Relaxed structures from a DFT study of the etch step (*O)2(*S)SiF + HF(g) + HF(g) → (*O)2SiF2 + *SH + HF(g) (HF breaking the Si-S back bond, with a second HF as the proton's relay; S in place of one of the site's O neighbours) on α-cristobalite SiO2(101) with 4.9 single silanols per nm²

They can include metastable forms, forms that only their symmetry keeps from distorting, and reference structures, such as a clean host or a free molecule. Many lattices were held, and may come from another functional. Learned potentials proposed many of the starting structures, and made any amorphous part.

A slab (2 F, 16 H, 62 O, 1 S and 32 Si atoms), relaxed in r2SCAN+rVV10 with the first 40 atoms held:
113
Lattice="12.8567 0 0 -2.0524 12.6918 0 0 0 22.5" pbc="T T F"
H 7.08 2.814 6
H 3.353 5.987 6
H -0.375 9.16 6
H 8.755 12.333 6
H 1.73 0.184 6.474
H 10.859 3.357 6.474
H 7.132 6.53 6.474
H 3.405 9.703 6.474
O 5.86 1.102 7.332
O 2.133 4.275 7.332
O 11.262 7.448 7.332
O 7.535 10.621 7.332
Si 6.589 2.542 7.355
Si 2.862 5.715 7.355
Si -0.866 8.888 7.355
Si 8.264 12.061 7.355
Si 2.254 0.294 7.843
O 9.266 0.518 7.774
Si 11.383 3.467 7.843
O 5.539 3.691 7.774
Si 7.656 6.64 7.843
O 1.812 6.864 7.774
Si 3.929 9.813 7.843
O 10.942 10.037 7.774
O 0 2.816 7.898
O 9.129 5.989 7.898
O 5.402 9.162 7.898
O 1.675 12.335 7.898
Si 5.232 0.017 8.345
O 2.383 1.84 8.29
Si 1.505 3.19 8.345
O 11.512 5.013 8.29
Si 10.634 6.363 8.345
O 7.785 8.186 8.29
Si 6.907 9.536 8.345
O 4.058 11.358 8.29
O 7.806 2.577 8.414
O 4.078 5.75 8.414
O 0.351 8.923 8.414
O 9.48 12.096 8.414
Si 9.104 1.717 8.859
O 10.414 2.658 8.85
Si 5.37 4.89 8.852
O 6.68 5.836 8.863
Si 1.651 8.061 8.854
O 2.955 9.02 8.869
Si 10.771 11.242 8.852
O -0.769 12.181 8.867
O 1.607 3.909 9.781
O 10.745 7.031 9.807
O 6.883 10.154 9.84
O 5.278 0.556 9.877
O 5.133 4.287 10.335
O 1.465 7.464 10.344
O 8.952 1.196 10.398
O 10.456 10.75 10.357
O 0.334 2.165 11.177
Si 1.028 3.623 11.247
O 8.95 5.779 11.23
O 5.717 8.216 11.199
O 1.636 11.562 11.178
Si 4.575 0.221 11.29
Si 10.075 6.937 11.261
Si 6.274 9.733 11.27
O 9.82 3.374 11.645
O -0.063 4.736 11.631
O 9.294 8.304 11.568
O 3.61 1.456 11.658
O 5.043 10.71 11.678
Si 9.614 1.767 11.775
O 7.254 3.834 11.845
Si 5.728 4.372 11.839
Si 1.944 7.663 11.88
Si 10.987 10.945 11.87
O -0.481 10.134 11.959
O 11.004 1.001 12.062
Si 8.72 4.472 12.131
O 3.45 7.122 12.077
O -1.577 12.49 12.24
Si 12.58 1.218 12.335
O 2.246 3.645 12.314
O 1.919 9.22 12.285
Si 1.029 10.556 12.306
O 5.749 5.886 12.377
O 11.198 6.686 12.392
Si 5.02 7.322 12.376
O 7.401 9.932 12.405
O 5.674 0.019 12.493
Si 3.437 2.639 12.745
O 4.824 3.462 12.83
Si -0.326 5.845 12.784
O 0.935 6.855 12.843
Si 8.8 9.232 12.789
O 9.923 10.384 12.953
Si 4.479 11.435 12.985
S 8.411 1.58 13.512
O 8.9 4.946 13.675
O 1.018 11.326 13.749
O -0.071 1.929 13.789
O 5.216 8.06 13.804
F 3.533 10.514 13.859
F 5.618 11.682 14.037
H 9.287 0.761 14.112
H 0.839 1.934 14.131
O 8.496 8.384 14.139
O 2.96 1.976 14.159
H -0.511 4.177 14.245
O -0.529 5.141 14.224
H 6.113 8.11 14.158
H 3.16 1.036 14.264
H 8.911 4.237 14.327
H 9.024 7.601 14.331
H 1.701 11.023 14.356

A slab (2 F, 16 H, 62 O, 1 S and 32 Si atoms), relaxed in r2SCAN+rVV10 with the first 40 atoms held:
113
Lattice="12.8567 0 0 -2.0524 12.6918 0 0 0 22.5" pbc="T T F"
H 7.08 2.814 6
H 3.353 5.987 6
H -0.375 9.16 6
H 8.755 12.333 6
H 1.73 0.184 6.474
H 10.859 3.357 6.474
H 7.132 6.53 6.474
H 3.405 9.703 6.474
O 5.86 1.102 7.332
O 2.133 4.275 7.332
O 11.262 7.448 7.332
O 7.535 10.621 7.332
Si 6.589 2.542 7.355
Si 2.862 5.715 7.355
Si -0.866 8.888 7.355
Si 8.264 12.061 7.355
Si 2.254 0.295 7.843
O 9.267 0.518 7.774
Si 11.383 3.467 7.843
O 5.539 3.691 7.774
Si 7.656 6.64 7.843
O 1.812 6.864 7.774
Si 3.929 9.813 7.843
O 10.941 10.037 7.774
O 0 2.816 7.898
O 9.129 5.989 7.898
O 5.402 9.162 7.898
O 1.675 12.335 7.898
Si 5.232 0.017 8.345
O 2.383 1.84 8.29
Si 1.505 3.19 8.345
O 11.512 5.013 8.29
Si 10.634 6.363 8.345
O 7.785 8.186 8.29
Si 6.907 9.536 8.345
O 4.058 11.358 8.29
O 7.806 2.577 8.414
O 4.078 5.75 8.414
O 0.351 8.923 8.414
O 9.481 12.096 8.414
O 10.414 2.662 8.849
Si 9.105 1.717 8.857
Si 5.376 4.891 8.853
O 6.678 5.845 8.861
Si 1.648 8.059 8.855
O 2.952 9.019 8.871
Si 10.769 11.24 8.851
O -0.77 12.179 8.867
O 1.612 3.907 9.781
O 10.737 7.066 9.789
O 6.879 10.159 9.841
O 5.259 0.545 9.885
O 5.189 4.287 10.345
O 1.455 7.436 10.337
O 10.438 10.735 10.348
O 8.954 1.189 10.388
O 8.973 5.707 11.138
O 0.355 2.135 11.163
Si 1.015 3.607 11.236
Si 10.027 6.925 11.216
O 5.614 8.321 11.236
O 1.637 11.57 11.232
Si 4.556 0.245 11.309
Si 6.26 9.803 11.284
O 9.192 8.252 11.548
O -0.104 4.707 11.593
O 3.599 1.497 11.654
O 9.829 3.334 11.679
O 5.112 10.872 11.696
Si 9.62 1.725 11.778
Si 5.746 4.421 11.863
Si 1.91 7.622 11.882
O -0.485 10.11 11.919
Si 10.981 10.913 11.859
O 11.024 0.97 12.03
O 7.268 3.885 11.984
O 3.415 7.089 12.103
Si 8.768 4.469 12.156
O -1.578 12.453 12.244
Si 12.593 1.189 12.321
O 2.211 3.666 12.326
O 5.762 5.955 12.34
O 11.16 6.706 12.349
O 1.872 9.175 12.282
Si 1.013 10.53 12.322
Si 4.977 7.362 12.394
O 7.395 9.952 12.42
O 5.636 0.083 12.535
Si 3.428 2.682 12.744
Si -0.392 5.825 12.725
O 4.798 3.531 12.832
O 0.901 6.786 12.837
Si 8.772 9.2 12.784
O 9.933 10.315 12.938
Si 4.456 11.502 13.01
S 8.433 1.458 13.491
O 9.026 4.977 13.679
F 3.475 10.486 13.729
O -0.046 1.91 13.769
O 5.159 8.058 13.844
O 0.957 11.253 13.786
H 9.291 0.575 14.019
H 9.932 4.888 14.014
H 0.863 1.882 14.114
O -0.795 5.088 14.122
O 8.465 8.355 14.135
O 2.962 2.029 14.167
H 6.056 8.124 14.194
F 5.472 11.685 14.195
H 3.259 1.127 14.339
H -0.449 4.195 14.257
H 8.894 7.502 14.265
H 1.628 10.943 14.401
